Relaxed structures: MgAl2Se4 on InSe

In the stack, the two sheets are strained by up to about 3% to share a cell.

The stack (Al14In14Mg7Se42), relaxed in r2SCAN+rVV10:
77
Lattice="10.4282 0 0 5.2141 9.0311 0 0 0 32.4718" pbc="T T F"
Se 5.958 0.858 6.959
Se 9.684 2.149 6.956
Se 2.978 3.441 6.961
Se 6.705 4.73 6.961
Se 10.428 6.021 6.958
Se 14.153 7.313 6.958
Se 7.448 8.6 6.958
In 0.001 0.001 8.277
In 3.722 1.289 8.274
In 7.451 2.576 8.274
In 11.17 3.87 8.275
In 4.469 5.163 8.272
In 8.195 6.452 8.275
In 11.918 7.74 8.276
In 0.003 0.003 11.062
In 3.719 1.286 11.059
In 7.453 2.57 11.057
In 11.162 3.873 11.062
In 4.471 5.167 11.054
In 8.2 6.456 11.063
In 11.918 7.736 11.065
Se 5.949 0.856 12.374
Se 9.682 2.146 12.388
Se 2.975 3.45 12.359
Se 6.71 4.72 12.358
Se 10.43 6.021 12.393
Se 14.162 7.316 12.379
Se 7.446 8.602 12.387
Se 0.308 0.169 15.927
Se 7.024 1.468 15.943
Se 9.995 4.04 15.929
Se 12.966 6.617 15.937
Se 9.251 7.91 15.927
Se 3.294 2.737 15.959
Se 6.261 5.339 15.958
Al 2.544 0.59 16.967
Al 9.254 1.891 16.965
Al 5.527 3.179 16.973
Al 12.225 4.471 16.967
Al 8.508 5.762 16.965
Al 4.774 7.057 16.966
Al 11.482 8.341 16.964
Se 2.537 0.601 19.259
Se 9.253 1.895 19.257
Se 5.529 3.184 19.264
Se 12.224 4.473 19.259
Se 8.51 5.755 19.258
Se 4.778 7.052 19.258
Se 11.482 8.338 19.256
Mg 0.296 0.169 20.683
Mg 7.019 1.458 20.679
Mg 3.286 2.758 20.679
Mg 9.996 4.04 20.713
Mg 6.274 5.343 20.686
Mg 12.977 6.617 20.69
Mg 9.241 7.914 20.68
Se 4.78 1.03 22.109
Se 11.486 2.316 22.113
Se 7.755 3.61 22.112
Se 4.038 4.9 22.114
Se 10.737 6.195 22.115
Se 7.013 7.489 22.114
Se 13.714 8.766 22.114
Al 4.781 1.028 24.401
Al 11.485 2.32 24.404
Al 7.76 3.611 24.403
Al 4.034 4.9 24.406
Al 10.737 6.19 24.406
Al 7.014 7.481 24.406
Al 13.718 8.77 24.406
Se 0.311 0.17 25.432
Se 7.015 1.461 25.431
Se 3.29 2.748 25.432
Se 9.995 4.039 25.432
Se 6.268 5.331 25.433
Se 12.972 6.622 25.433
Se 9.248 7.91 25.434
